Computed properties of Sr2PtO4 (Cmmm)

This crystal was derived from Ca2PtO4 (Cmmm; itself a constructed crystal) by replacing Ca by Sr.

VASP relaxed the cell in HSE06, with PBE PAW potentials (O, Sr_sv, Pt), a 520 eV cutoff, Gaussian smearing of 0.02 eV, 25% exact exchange screened at 0.2 1/Å, and energies, forces and stresses corrected to twice the k-points along each axis by r2SCAN's change. A copy was also relaxed with r2SCAN (VASP) and the machine-learned potential MACE-MPA-0.

Computing times, on virtual CPUs of a shared Intel Xeon server
Method | k-points | One run
HSE06 (VASP) | 3×3×5 | 7.4 min on 8 CPUs
r2SCAN (VASP) | 5×5×8 | 2.3 min on 1 CPU
B1WC (VASP) | 3×3×4 | 4.3 min on 6 CPUs
HSE06+BSE (VASP) | 6×6×10 | 33 min on 16 CPUs
MACE-MPA-0 | n/a | under 1 s on 1 CPU
One run is the wall time to compute the 7-atom cell from scratch, at fixed geometry with those k-points, plus any analysis of its bands, orbitals and charges, which differs between methods. Semilocal runs correct the energies, forces and stresses of HSE06 (VASP) for a coarse k-mesh, and a single run's time leaves them out. The time of a method with +BSE in its name includes its semilocal bands and screening, but not the run whose gap it borrows.

Spin-orbit coupling is left out of the properties listed below, though the crystal holds Pt. The HSE06 k-mesh is coarse, which can put its gap about 0.05 eV off.

data_Sr2PtO4
_symmetry_space_group_name_H-M 'Cmmm'
_symmetry_Int_Tables_number 65
_cell_length_a 7.366
_cell_length_b 9.625
_cell_length_c 3.306
_cell_angle_alpha 90
_cell_angle_beta 90
_cell_angle_gamma 90
loop_
_atom_site_label
_atom_site_fract_x
_atom_site_fract_y
_atom_site_fract_z
O1 0.3302 0 0
O2 0 0.2856 0.5
Sr1 0.25 0.25 0
Pt1 0 0.5 0.5

Property | HSE06 | r2SCAN | MACE-MPA-0
Band gap (eV) | 2.62 | 1.16 | n/a
Formation energy (eV/atom) | −1.934 | −2.082 | −2.044
Volume per atom (Å³) | 16.74 | 16.93 | 17.02
Bulk modulus (GPa) | n/a | n/a | 83
Harmonic-mean electron mass (m_e) | n/a | 1.709 | n/a
Harmonic-mean hole mass (m_e) | n/a | 1.49 | n/a

In HSE06 the gap is indirect. TASK in the program GPAW has no result, as it didn't converge within the allowed steps. Excitons were added by the Bethe-Salpeter equation (HSE06+BSE, in VASP), on r2SCAN bands moved rigidly to the gap of HSE06. In tests, such excitons' binding energies lay 10 to 90% above those of published calculations. The ions are held still. In a polar crystal their screening weakens the real binding, at times severalfold if it is well under 1 eV. In HSE06+BSE, the lowest direct exciton's binding energy is 1.56 eV. The binding energy counts from the smallest direct gap, and that exciton is dark or weak.

At 0 K, PBEsol in the program Quantum ESPRESSO finds no imaginary vibration at the zone centre.